Relaxed structures from a DFT study of the etch step (*O)2SiF2 + CF2(g) → (*O)SiF2-CF2-*O (CF2 inserting into the Si-O back bond) on amorphous SiO2 with 4.1 F per nm²

They can include metastable forms, forms that only their symmetry keeps from distorting, and reference structures, such as a clean host or a free molecule. Many lattices were held, and may come from another functional. Learned potentials proposed many of the starting structures, and made any amorphous part.

A slab (1 C, 8 F, 6 H, 54 O and 29 Si atoms), relaxed in r2SCAN+rVV10 with the first 34 atoms held:
98
Lattice="12.0481 0 0 -0.1842 12.0409 0 0 0 25" pbc="T T F"
H 6.495 8.504 6
H 1.397 2.37 6.221
H 5.891 4.253 6.189
H 11.44 11.547 6.235
O 0.269 11.591 6.618
O 0.771 2.226 6.933
O 8.161 3.645 7.092
H 10.633 4.226 7.212
Si 6.606 3.958 7.436
Si 6.571 8.685 7.449
Si 0.771 0.764 7.654
O 7.192 10.182 7.744
H 2.94 4.14 7.884
Si 9.444 3.98 8.027
O 5.941 2.668 8.148
O 7.549 7.546 8.092
O 5.076 8.57 8.086
O 2.237 0.405 8.21
O 6.488 5.182 8.481
O 9.145 0.083 8.704
O 11.695 0.874 8.784
O 9.067 5.368 8.81
O 3.884 10.753 8.875
O 9.703 2.679 8.951
Si 7.654 6.183 8.968
Si 7.948 10.878 9.001
Si 3.326 0.06 9.347
Si 10.2 1.178 9.301
Si 4.285 9.267 9.312
O 8.806 9.659 9.647
O 2.968 8.441 9.835
O 6.863 11.426 10.101
O 5.329 9.28 10.562
O 2.308 11.819 10.685
Si 3.012 4.293 9.326
O 3.008 5.889 9.453
O 4.47 1.164 9.658
Si 5.356 2.516 9.657
O 4.381 3.749 9.99
O 1.804 3.575 10.135
O 7.334 6.448 10.529
Si 2.847 7.019 10.565
O 6.543 2.621 10.763
O 10.351 1.103 10.904
Si 9.172 9.489 11.229
O 1.395 6.785 11.258
O 10.645 10.045 11.512
O 11.743 3.287 11.553
O 4.122 7.027 11.579
O 9.046 3.192 11.738
Si 1.314 3.307 11.66
O 9.02 7.972 11.741
Si 7.093 11.506 11.709
Si 10.459 2.38 11.908
Si 4.979 8.381 11.916
Si 7.612 2.454 11.961
Si 7.69 7.074 11.974
Si 1.996 0.281 12.135
O 7.957 0.878 12.055
O 8.12 10.345 12.106
O 1.962 1.914 12.213
O 0.313 11.81 12.364
O 6.407 7.92 12.513
O 1.745 4.574 12.612
Si 1.191 6.106 12.721
O 5.82 11.396 12.713
Si 11.385 10.624 12.825
O 4.018 9.247 12.885
O 8.065 5.926 13.041
O 2.741 11.597 13.25
O 11.731 6.057 13.343
O 10.709 1.858 13.406
O 7.066 2.846 13.438
O 0.173 9.36 13.394
O 1.922 7.196 13.694
O 10.329 11.296 13.874
Si 3.351 10.265 13.956
Si 1.118 8.466 14.362
Si 5.841 11.461 14.353
Si 10.222 0.746 14.459
F 9.175 4.118 14.503
Si 8.581 5.587 14.518
O 8.689 1.091 14.825
Si 7.332 1.972 14.792
O 6.112 0.919 14.902
Si 11.405 6.372 14.919
O 2.262 9.482 14.874
F 7.101 10.658 14.86
O 4.525 10.765 14.938
O 9.809 6.478 15.073
O 0.092 7.742 15.403
C 8.176 8.466 15.361
F 7.397 5.635 15.536
F 9.238 9.211 15.519
F 11.072 0.891 15.773
F 11.944 5.184 15.797
F 7.259 2.913 16.038
F 7.594 8.461 16.527

A slab (1 C, 8 F, 6 H, 54 O and 29 Si atoms), relaxed in r2SCAN+rVV10 with the first 34 atoms held:
98
Lattice="12.0481 0 0 -0.1842 12.0409 0 0 0 25" pbc="T T F"
H 6.495 8.504 6
H 1.397 2.37 6.221
H 5.891 4.253 6.189
H 11.44 11.547 6.235
O 0.269 11.591 6.618
O 0.771 2.226 6.933
O 8.161 3.645 7.092
H 10.633 4.226 7.212
Si 6.606 3.958 7.436
Si 6.571 8.685 7.449
Si 0.771 0.764 7.654
O 7.192 10.182 7.744
H 2.94 4.14 7.884
Si 9.444 3.98 8.027
O 5.941 2.668 8.148
O 7.549 7.546 8.092
O 5.076 8.57 8.086
O 2.237 0.405 8.21
O 6.488 5.182 8.481
O 9.145 0.083 8.704
O 11.695 0.874 8.784
O 9.067 5.368 8.81
O 3.884 10.753 8.875
O 9.703 2.679 8.951
Si 7.654 6.183 8.968
Si 7.948 10.878 9.001
Si 3.326 0.06 9.347
Si 10.2 1.178 9.301
Si 4.285 9.267 9.312
O 8.806 9.659 9.647
O 2.968 8.441 9.835
O 6.863 11.426 10.101
O 5.329 9.28 10.562
O 2.308 11.819 10.685
Si 3 4.3 9.336
O 2.951 5.892 9.503
O 4.466 1.17 9.66
Si 5.355 2.523 9.662
O 4.382 3.762 9.983
O 1.804 3.572 10.155
O 7.263 6.475 10.498
Si 2.814 7.036 10.606
O 6.53 2.624 10.793
O 10.36 1.101 10.903
Si 9.203 9.468 11.219
O 1.375 6.815 11.349
O 10.693 9.972 11.527
O 11.724 3.309 11.555
O 4.112 7.043 11.598
Si 1.296 3.322 11.677
O 9.001 7.944 11.697
Si 7.123 11.488 11.707
O 9.045 3.182 11.765
Si 10.462 2.372 11.914
Si 7.648 7.09 11.927
Si 4.968 8.401 11.919
Si 7.612 2.439 11.983
Si 2.019 0.286 12.145
O 7.969 0.868 12.051
O 8.176 10.349 12.094
O 1.925 1.917 12.222
O 0.37 11.734 12.405
O 6.403 7.956 12.527
O 1.709 4.586 12.644
O 5.88 11.345 12.736
Si 1.201 6.131 12.827
Si 11.427 10.552 12.849
O 7.957 5.878 12.941
O 4.005 9.286 12.86
O 2.83 11.677 13.251
O 10.749 1.825 13.396
O 0.19 9.287 13.45
O 7.107 2.804 13.487
O 11.804 6.09 13.627
O 2.011 7.219 13.744
Si 3.414 10.329 13.949
O 10.365 11.243 13.879
Si 1.226 8.501 14.42
Si 5.956 11.369 14.378
Si 10.294 0.702 14.455
Si 8.123 5.522 14.488
F 9.061 4.258 14.613
F 9.342 7.965 14.623
O 8.772 1.055 14.844
Si 7.402 1.907 14.828
F 7.192 10.518 14.845
O 6.22 0.824 14.942
O 2.319 9.582 14.873
O 4.608 10.729 14.946
F 6.73 5.292 15.164
Si 11.733 6.376 15.252
C 9.074 6.875 15.433
O 0.355 7.812 15.599
F 11.177 0.851 15.747
O 10.247 6.346 15.889
F 0.458 5.222 15.981
F 7.332 2.829 16.091
F 8.39 7.354 16.493

A slab (1 C, 8 F, 6 H, 54 O and 29 Si atoms), relaxed in r2SCAN+rVV10 with the first 34 atoms held:
98
Lattice="12.0481 0 0 -0.1842 12.0409 0 0 0 25" pbc="T T F"
H 6.495 8.504 6
H 1.397 2.37 6.221
H 5.891 4.253 6.189
H 11.44 11.547 6.235
O 0.269 11.591 6.618
O 0.771 2.226 6.933
O 8.161 3.645 7.092
H 10.633 4.226 7.212
Si 6.606 3.958 7.436
Si 6.571 8.685 7.449
Si 0.771 0.764 7.654
O 7.192 10.182 7.744
H 2.94 4.14 7.884
Si 9.444 3.98 8.027
O 5.941 2.668 8.148
O 7.549 7.546 8.092
O 5.076 8.57 8.086
O 2.237 0.405 8.21
O 6.488 5.182 8.481
O 9.145 0.083 8.704
O 11.695 0.874 8.784
O 9.067 5.368 8.81
O 3.884 10.753 8.875
O 9.703 2.679 8.951
Si 7.654 6.183 8.968
Si 7.948 10.878 9.001
Si 3.326 0.06 9.347
Si 10.2 1.178 9.301
Si 4.285 9.267 9.312
O 8.806 9.659 9.647
O 2.968 8.441 9.835
O 6.863 11.426 10.101
O 5.329 9.28 10.562
O 2.308 11.819 10.685
Si 3.01 4.294 9.328
O 2.995 5.889 9.475
O 4.47 1.163 9.66
Si 5.36 2.515 9.663
O 4.382 3.749 9.982
O 1.803 3.581 10.144
O 7.314 6.45 10.521
Si 2.833 7.027 10.577
O 6.533 2.609 10.793
O 10.345 1.097 10.903
Si 9.181 9.478 11.222
O 1.385 6.808 11.282
O 11.73 3.284 11.549
O 10.662 10.018 11.496
O 4.107 7.041 11.594
Si 1.3 3.314 11.664
O 9.005 7.964 11.734
Si 7.104 11.497 11.71
O 9.045 3.187 11.754
Si 10.455 2.368 11.911
Si 4.971 8.394 11.921
Si 7.615 2.444 11.985
Si 7.668 7.07 11.96
Si 2 0.29 12.134
O 7.965 0.869 12.063
O 8.144 10.347 12.101
O 1.955 1.924 12.217
O 0.314 11.816 12.344
O 6.402 7.934 12.522
O 1.7 4.587 12.623
Si 1.163 6.125 12.742
O 5.848 11.365 12.729
Si 11.416 10.604 12.797
O 4.006 9.265 12.878
F 4.369 3.577 13.047
C 5.128 4.649 12.998
O 8.038 5.938 13.042
O 0.243 9.354 13.33
O 2.741 11.616 13.259
O 10.719 1.832 13.401
O 11.699 6.113 13.355
O 7.131 2.798 13.499
O 1.925 7.18 13.729
O 10.37 11.248 13.875
Si 3.36 10.284 13.961
F 4.827 5.307 14.083
Si 1.141 8.481 14.36
Si 5.903 11.378 14.373
Si 10.288 0.703 14.462
Si 8.559 5.676 14.53
F 9.201 4.234 14.598
Si 7.405 1.902 14.84
F 7.122 10.5 14.84
O 6.21 0.827 14.948
O 8.768 1.037 14.88
Si 11.315 6.494 14.906
O 2.278 9.496 14.884
O 4.544 10.753 14.943
O 9.719 6.704 14.982
O 0.071 7.82 15.394
F 7.367 5.761 15.537
F 11.186 0.851 15.743
F 11.736 5.296 15.833
F 7.318 2.859 16.075

A slab (1 C, 8 F, 6 H, 54 O and 29 Si atoms), relaxed in r2SCAN+rVV10 with the first 34 atoms held:
98
Lattice="12.0481 0 0 -0.1842 12.0409 0 0 0 25" pbc="T T F"
H 6.495 8.504 6
H 1.397 2.37 6.221
H 5.891 4.253 6.189
H 11.44 11.547 6.235
O 0.269 11.591 6.618
O 0.771 2.226 6.933
O 8.161 3.645 7.092
H 10.633 4.226 7.212
Si 6.606 3.958 7.436
Si 6.571 8.685 7.449
Si 0.771 0.764 7.654
O 7.192 10.182 7.744
H 2.94 4.14 7.884
Si 9.444 3.98 8.027
O 5.941 2.668 8.148
O 7.549 7.546 8.092
O 5.076 8.57 8.086
O 2.237 0.405 8.21
O 6.488 5.182 8.481
O 9.145 0.083 8.704
O 11.695 0.874 8.784
O 9.067 5.368 8.81
O 3.884 10.753 8.875
O 9.703 2.679 8.951
Si 7.654 6.183 8.968
Si 7.948 10.878 9.001
Si 3.326 0.06 9.347
Si 10.2 1.178 9.301
Si 4.285 9.267 9.312
O 8.806 9.659 9.647
O 2.968 8.441 9.835
O 6.863 11.426 10.101
O 5.329 9.28 10.562
O 2.308 11.819 10.685
Si 3.013 4.297 9.329
O 3.009 5.892 9.464
O 4.471 1.163 9.659
Si 5.359 2.516 9.66
O 4.383 3.749 9.99
O 1.804 3.588 10.146
O 7.31 6.456 10.52
Si 2.85 7.023 10.576
O 6.538 2.62 10.78
O 10.346 1.099 10.903
Si 9.182 9.481 11.223
O 1.404 6.795 11.281
O 10.659 10.03 11.498
O 11.737 3.282 11.551
O 4.13 7.033 11.585
Si 1.307 3.314 11.667
O 9.012 7.964 11.735
Si 7.101 11.495 11.71
O 9.045 3.184 11.756
Si 10.459 2.37 11.912
Si 4.975 8.394 11.921
Si 7.612 2.443 11.975
Si 7.671 7.079 11.959
Si 2.001 0.289 12.135
O 7.96 0.868 12.058
O 8.142 10.346 12.102
O 1.965 1.922 12.215
O 0.312 11.823 12.349
O 6.41 7.949 12.521
O 1.715 4.578 12.632
Si 1.176 6.117 12.742
O 5.844 11.363 12.729
Si 11.408 10.615 12.803
O 4.001 9.257 12.877
O 8.001 5.924 13.028
O 11.705 6.105 13.337
O 0.231 9.362 13.338
O 2.74 11.609 13.258
O 10.722 1.838 13.405
O 7.086 2.81 13.469
O 1.922 7.185 13.729
O 10.358 11.262 13.876
Si 3.354 10.276 13.961
Si 1.129 8.478 14.359
Si 5.893 11.385 14.372
Si 10.265 0.717 14.461
Si 8.536 5.666 14.52
F 9.166 4.216 14.552
Si 7.37 1.923 14.81
F 7.122 10.526 14.85
O 6.184 0.84 14.938
O 8.74 1.066 14.854
Si 11.301 6.482 14.884
O 9.706 6.696 14.934
O 2.268 9.493 14.884
O 4.541 10.746 14.942
O 0.054 7.808 15.383
F 7.327 5.771 15.504
F 11.138 0.86 15.76
F 11.731 5.281 15.806
F 7.287 2.878 16.052
F 9.878 3.303 17.433
C 9.268 4.453 17.516
F 8.559 4.378 18.608

A slab (1 C, 8 F, 6 H, 54 O and 29 Si atoms), relaxed in r2SCAN+rVV10 with the first 34 atoms held:
98
Lattice="12.0481 0 0 -0.1842 12.0409 0 0 0 25" pbc="T T F"
H 6.495 8.504 6
H 1.397 2.37 6.221
H 5.891 4.253 6.189
H 11.44 11.547 6.235
O 0.269 11.591 6.618
O 0.771 2.226 6.933
O 8.161 3.645 7.092
H 10.633 4.226 7.212
Si 6.606 3.958 7.436
Si 6.571 8.685 7.449
Si 0.771 0.764 7.654
O 7.192 10.182 7.744
H 2.94 4.14 7.884
Si 9.444 3.98 8.027
O 5.941 2.668 8.148
O 7.549 7.546 8.092
O 5.076 8.57 8.086
O 2.237 0.405 8.21
O 6.488 5.182 8.481
O 9.145 0.083 8.704
O 11.695 0.874 8.784
O 9.067 5.368 8.81
O 3.884 10.753 8.875
O 9.703 2.679 8.951
Si 7.654 6.183 8.968
Si 7.948 10.878 9.001
Si 3.326 0.06 9.347
Si 10.2 1.178 9.301
Si 4.285 9.267 9.312
O 8.806 9.659 9.647
O 2.968 8.441 9.835
O 6.863 11.426 10.101
O 5.329 9.28 10.562
O 2.308 11.819 10.685
Si 3.012 4.295 9.329
O 3.008 5.891 9.466
O 4.471 1.163 9.659
Si 5.36 2.515 9.662
O 4.382 3.748 9.99
O 1.803 3.585 10.144
O 7.307 6.457 10.519
Si 2.848 7.023 10.575
O 6.537 2.619 10.784
O 10.343 1.096 10.902
Si 9.177 9.482 11.225
O 1.401 6.796 11.28
O 10.653 10.029 11.506
O 11.734 3.278 11.551
O 4.126 7.034 11.587
Si 1.304 3.312 11.665
O 9.007 7.963 11.739
Si 7.098 11.497 11.71
O 9.044 3.184 11.757
Si 10.455 2.365 11.914
Si 4.97 8.397 11.921
Si 7.611 2.443 11.982
Si 7.663 7.082 11.957
Si 2 0.289 12.134
O 7.958 0.868 12.062
O 8.136 10.345 12.103
O 1.963 1.922 12.214
O 0.312 11.819 12.341
O 6.404 7.95 12.523
O 1.714 4.577 12.628
Si 1.177 6.114 12.74
O 5.836 11.367 12.724
Si 11.409 10.617 12.806
O 3.997 9.259 12.879
O 7.986 5.922 13.028
O 11.706 6.097 13.338
O 0.226 9.36 13.344
O 2.734 11.609 13.261
O 10.716 1.827 13.399
O 7.09 2.813 13.475
O 1.921 7.183 13.727
O 10.373 11.263 13.893
Si 3.351 10.278 13.964
Si 1.13 8.476 14.36
Si 5.891 11.387 14.368
Si 10.272 0.722 14.485
Si 8.529 5.672 14.513
F 9.164 4.228 14.589
Si 7.375 1.928 14.822
F 7.113 10.51 14.831
O 6.193 0.837 14.938
O 8.749 1.082 14.864
Si 11.298 6.477 14.881
O 9.702 6.699 14.93
O 2.267 9.492 14.886
O 4.538 10.751 14.942
O 0.055 7.799 15.383
F 7.354 5.783 15.536
F 11.197 0.925 15.738
F 11.69 5.277 15.818
F 7.277 2.883 16.058
F 9.198 9.233 16.472
C 9.742 10.413 16.57
F 10.975 10.183 16.941

A slab (1 C, 8 F, 6 H, 54 O and 29 Si atoms), relaxed in r2SCAN+rVV10 with the first 34 atoms held:
98
Lattice="12.0481 0 0 -0.1842 12.0409 0 0 0 25" pbc="T T F"
H 6.495 8.504 6
H 1.397 2.37 6.221
H 5.891 4.253 6.189
H 11.44 11.547 6.235
O 0.269 11.591 6.618
O 0.771 2.226 6.933
O 8.161 3.645 7.092
H 10.633 4.226 7.212
Si 6.606 3.958 7.436
Si 6.571 8.685 7.449
Si 0.771 0.764 7.654
O 7.192 10.182 7.744
H 2.94 4.14 7.884
Si 9.444 3.98 8.027
O 5.941 2.668 8.148
O 7.549 7.546 8.092
O 5.076 8.57 8.086
O 2.237 0.405 8.21
O 6.488 5.182 8.481
O 9.145 0.083 8.704
O 11.695 0.874 8.784
O 9.067 5.368 8.81
O 3.884 10.753 8.875
O 9.703 2.679 8.951
Si 7.654 6.183 8.968
Si 7.948 10.878 9.001
Si 3.326 0.06 9.347
Si 10.2 1.178 9.301
Si 4.285 9.267 9.312
O 8.806 9.659 9.647
O 2.968 8.441 9.835
O 6.863 11.426 10.101
O 5.329 9.28 10.562
O 2.308 11.819 10.685
Si 3.013 4.296 9.329
O 3.008 5.892 9.465
O 4.472 1.163 9.66
Si 5.36 2.516 9.662
O 4.383 3.749 9.99
O 1.804 3.588 10.147
O 7.307 6.456 10.519
Si 2.848 7.023 10.576
O 6.538 2.62 10.785
O 10.348 1.1 10.903
Si 9.179 9.478 11.224
O 1.404 6.796 11.284
O 10.659 10.022 11.496
O 11.738 3.282 11.558
O 4.128 7.033 11.587
Si 1.308 3.314 11.67
O 9.007 7.961 11.738
Si 7.102 11.497 11.708
O 9.047 3.186 11.759
Si 10.459 2.369 11.916
Si 4.971 8.396 11.92
Si 7.615 2.443 11.981
Si 7.664 7.079 11.959
Si 1.999 0.289 12.134
O 7.965 0.868 12.056
O 8.138 10.344 12.101
O 1.966 1.922 12.216
O 0.311 11.822 12.343
O 6.406 7.952 12.522
O 1.718 4.578 12.634
Si 1.18 6.116 12.746
O 5.84 11.372 12.723
Si 11.41 10.611 12.797
O 3.997 9.26 12.875
O 7.982 5.921 13.03
O 11.709 6.102 13.342
O 0.237 9.361 13.332
O 2.736 11.61 13.26
O 10.718 1.836 13.409
O 7.098 2.807 13.477
O 1.925 7.184 13.732
O 10.357 11.257 13.866
Si 3.352 10.277 13.961
Si 1.132 8.48 14.358
Si 5.888 11.39 14.365
Si 10.265 0.708 14.461
Si 8.524 5.685 14.521
F 9.163 4.242 14.599
Si 7.377 1.921 14.822
F 7.116 10.517 14.83
O 6.188 0.838 14.943
O 8.74 1.05 14.857
Si 11.293 6.492 14.881
O 9.699 6.717 14.92
O 2.27 9.493 14.886
O 4.541 10.746 14.938
O 0.055 7.812 15.381
F 7.345 5.791 15.538
F 11.145 0.843 15.756
F 11.682 5.296 15.825
F 7.297 2.873 16.061
F 9.56 9.756 16.318
C 8.559 9.193 16.944
F 7.97 10.176 17.569

A slab (1 C, 8 F, 6 H, 54 O and 29 Si atoms), relaxed in r2SCAN+rVV10 with the first 34 atoms held:
98
Lattice="12.0481 0 0 -0.1842 12.0409 0 0 0 25" pbc="T T F"
H 6.495 8.504 6
H 1.397 2.37 6.221
H 5.891 4.253 6.189
H 11.44 11.547 6.235
O 0.269 11.591 6.618
O 0.771 2.226 6.933
O 8.161 3.645 7.092
H 10.633 4.226 7.212
Si 6.606 3.958 7.436
Si 6.571 8.685 7.449
Si 0.771 0.764 7.654
O 7.192 10.182 7.744
H 2.94 4.14 7.884
Si 9.444 3.98 8.027
O 5.941 2.668 8.148
O 7.549 7.546 8.092
O 5.076 8.57 8.086
O 2.237 0.405 8.21
O 6.488 5.182 8.481
O 9.145 0.083 8.704
O 11.695 0.874 8.784
O 9.067 5.368 8.81
O 3.884 10.753 8.875
O 9.703 2.679 8.951
Si 7.654 6.183 8.968
Si 7.948 10.878 9.001
Si 3.326 0.06 9.347
Si 10.2 1.178 9.301
Si 4.285 9.267 9.312
O 8.806 9.659 9.647
O 2.968 8.441 9.835
O 6.863 11.426 10.101
O 5.329 9.28 10.562
O 2.308 11.819 10.685
Si 3.007 4.293 9.33
O 2.982 5.888 9.471
O 4.471 1.166 9.66
Si 5.359 2.519 9.663
O 4.382 3.754 9.987
O 1.803 3.568 10.142
O 7.324 6.437 10.53
Si 2.83 7.024 10.578
O 6.538 2.629 10.787
O 10.356 1.097 10.902
Si 9.192 9.472 11.224
O 1.384 6.8 11.293
O 10.679 9.989 11.516
O 11.741 3.289 11.57
O 4.112 7.033 11.585
O 9.058 3.188 11.748
Si 1.313 3.312 11.669
O 8.995 7.957 11.744
Si 7.113 11.493 11.706
Si 10.465 2.367 11.915
Si 4.945 8.404 11.912
Si 7.624 2.451 11.975
Si 7.637 7.102 11.962
Si 2.008 0.281 12.141
O 7.957 0.873 12.055
O 8.168 10.358 12.097
O 1.951 1.913 12.218
O 0.339 11.769 12.379
O 6.385 7.983 12.495
O 1.745 4.58 12.618
O 5.859 11.334 12.721
Si 1.209 6.117 12.762
Si 11.413 10.578 12.832
O 3.969 9.274 12.852
O 7.918 5.944 13.088
O 2.778 11.642 13.264
O 10.714 1.819 13.402
O 0.197 9.317 13.411
O 7.142 2.822 13.48
O 11.776 6.073 13.46
O 1.977 7.203 13.713
O 10.356 11.246 13.883
Si 3.373 10.296 13.958
C 7.52 5.976 14.4
Si 1.179 8.475 14.39
Si 5.92 11.363 14.363
Si 10.262 0.701 14.466
F 6.283 5.435 14.516
Si 7.373 1.904 14.806
F 7.396 7.286 14.835
F 7.159 10.524 14.845
O 6.182 0.828 14.902
O 8.737 1.039 14.868
O 2.289 9.528 14.886
O 4.575 10.717 14.937
F 9.431 3.894 15.028
Si 11.605 6.343 15.072
Si 8.859 5.276 15.544
O 10.056 6.342 15.478
O 0.221 7.764 15.493
F 11.143 0.856 15.758
F 0.289 5.177 15.837
F 7.237 2.858 16.047
F 8.335 5.159 17.011

A slab (1 C, 8 F, 6 H, 54 O and 29 Si atoms), relaxed in r2SCAN+rVV10 with the first 34 atoms held:
98
Lattice="12.0481 0 0 -0.1842 12.0409 0 0 0 25" pbc="T T F"
H 6.495 8.504 6
H 1.397 2.37 6.221
H 5.891 4.253 6.189
H 11.44 11.547 6.235
O 0.269 11.591 6.618
O 0.771 2.226 6.933
O 8.161 3.645 7.092
H 10.633 4.226 7.212
Si 6.606 3.958 7.436
Si 6.571 8.685 7.449
Si 0.771 0.764 7.654
O 7.192 10.182 7.744
H 2.94 4.14 7.884
Si 9.444 3.98 8.027
O 5.941 2.668 8.148
O 7.549 7.546 8.092
O 5.076 8.57 8.086
O 2.237 0.405 8.21
O 6.488 5.182 8.481
O 9.145 0.083 8.704
O 11.695 0.874 8.784
O 9.067 5.368 8.81
O 3.884 10.753 8.875
O 9.703 2.679 8.951
Si 7.654 6.183 8.968
Si 7.948 10.878 9.001
Si 3.326 0.06 9.347
Si 10.2 1.178 9.301
Si 4.285 9.267 9.312
O 8.806 9.659 9.647
O 2.968 8.441 9.835
O 6.863 11.426 10.101
O 5.329 9.28 10.562
O 2.308 11.819 10.685
Si 3.001 4.301 9.336
O 2.954 5.893 9.502
O 4.467 1.17 9.66
Si 5.355 2.522 9.662
O 4.381 3.761 9.984
O 1.804 3.575 10.156
O 7.261 6.474 10.497
Si 2.814 7.036 10.606
O 6.53 2.625 10.793
O 10.359 1.102 10.903
Si 9.203 9.467 11.219
O 1.374 6.815 11.347
O 10.693 9.97 11.529
O 11.723 3.31 11.555
O 4.111 7.044 11.598
Si 1.294 3.324 11.678
O 8.999 7.942 11.694
Si 7.124 11.487 11.707
O 9.045 3.182 11.765
Si 10.462 2.373 11.914
Si 7.646 7.089 11.927
Si 4.966 8.402 11.919
Si 7.611 2.44 11.983
Si 2.018 0.287 12.144
O 7.967 0.868 12.053
O 8.178 10.349 12.094
O 1.924 1.918 12.221
O 0.369 11.733 12.404
O 6.402 7.957 12.526
O 1.706 4.588 12.646
O 5.882 11.339 12.737
Si 1.199 6.133 12.826
O 7.951 5.877 12.942
O 4.003 9.287 12.858
Si 11.426 10.553 12.851
O 2.83 11.678 13.25
O 10.749 1.827 13.396
O 7.107 2.805 13.488
O 0.189 9.289 13.453
O 11.8 6.097 13.625
O 2.01 7.22 13.742
Si 3.414 10.33 13.948
O 10.366 11.246 13.881
Si 1.226 8.501 14.421
Si 5.958 11.365 14.379
Si 10.296 0.705 14.457
Si 8.108 5.532 14.492
F 9.047 4.269 14.63
F 9.321 7.976 14.601
O 8.775 1.061 14.847
Si 7.401 1.909 14.829
F 7.193 10.514 14.848
O 6.223 0.821 14.938
O 2.319 9.583 14.872
O 4.608 10.728 14.945
F 6.713 5.302 15.163
Si 11.722 6.382 15.25
C 9.059 6.894 15.425
O 0.357 7.811 15.601
F 11.18 0.856 15.747
O 10.233 6.372 15.881
F 0.431 5.218 15.98
F 7.323 2.83 16.091
F 8.378 7.385 16.483

A slab (1 C, 8 F, 6 H, 54 O and 29 Si atoms), relaxed in r2SCAN+rVV10 with the first 34 atoms held:
98
Lattice="12.0481 0 0 -0.1842 12.0409 0 0 0 25" pbc="T T F"
H 6.495 8.504 6
H 1.397 2.37 6.221
H 5.891 4.253 6.189
H 11.44 11.547 6.236
O 0.269 11.59 6.618
O 0.771 2.226 6.933
O 8.161 3.645 7.092
H 10.634 4.226 7.212
Si 6.606 3.958 7.436
Si 6.571 8.685 7.449
Si 0.771 0.764 7.654
O 7.192 10.182 7.744
H 2.94 4.14 7.884
Si 9.444 3.98 8.027
O 5.941 2.668 8.148
O 7.549 7.546 8.092
O 5.076 8.57 8.086
O 2.237 0.405 8.21
O 6.488 5.182 8.481
O 9.145 0.083 8.704
O 11.695 0.874 8.784
O 9.067 5.368 8.81
O 3.884 10.753 8.875
O 9.703 2.679 8.951
Si 7.654 6.183 8.968
Si 7.948 10.878 9
Si 3.326 0.06 9.346
Si 10.2 1.178 9.301
Si 4.285 9.267 9.312
O 8.806 9.659 9.647
O 2.968 8.441 9.835
O 6.863 11.426 10.101
O 5.329 9.28 10.562
O 2.308 11.819 10.685
Si 3.013 4.291 9.329
O 2.991 5.887 9.475
O 4.473 1.165 9.661
Si 5.363 2.518 9.667
O 4.387 3.754 9.989
O 1.81 3.562 10.137
O 7.303 6.448 10.522
Si 2.834 7.024 10.58
O 6.536 2.63 10.8
O 10.355 1.096 10.902
Si 9.183 9.468 11.224
O 1.387 6.796 11.29
O 10.673 9.977 11.511
O 11.746 3.287 11.556
O 4.114 7.04 11.592
O 9.062 3.19 11.74
Si 1.316 3.304 11.662
O 8.987 7.952 11.743
Si 7.109 11.496 11.709
Si 10.469 2.369 11.91
Si 4.945 8.413 11.918
Si 7.632 2.452 11.982
Si 7.628 7.097 11.956
Si 1.999 0.276 12.139
O 7.959 0.873 12.058
O 8.16 10.355 12.098
O 1.95 1.907 12.218
O 0.325 11.771 12.353
O 6.384 7.993 12.51
O 1.752 4.57 12.611
O 5.852 11.352 12.724
Si 1.202 6.102 12.753
Si 11.414 10.572 12.819
O 3.971 9.276 12.865
O 7.845 5.971 13.098
O 2.746 11.625 13.272
O 10.722 1.827 13.399
O 11.759 6.044 13.426
O 0.208 9.317 13.395
O 7.179 2.833 13.497
O 1.96 7.182 13.719
O 10.364 11.24 13.874
Si 3.356 10.29 13.971
Si 1.159 8.455 14.387
Si 5.908 11.385 14.369
Si 10.285 0.696 14.458
Si 7.483 5.95 14.67
Si 7.41 1.908 14.824
F 7.136 10.529 14.847
O 6.2 0.848 14.913
O 8.763 1.026 14.863
F 9.587 4.216 14.942
O 2.28 9.497 14.894
O 4.555 10.748 14.94
F 6.196 5.106 14.961
Si 11.545 6.312 15.031
F 7.22 7.395 15.233
O 9.964 6.385 15.39
C 9.067 5.356 15.533
O 0.16 7.737 15.453
F 11.179 0.846 15.741
F 0.19 5.149 15.829
F 7.355 2.849 16.074
F 8.932 5.07 16.846
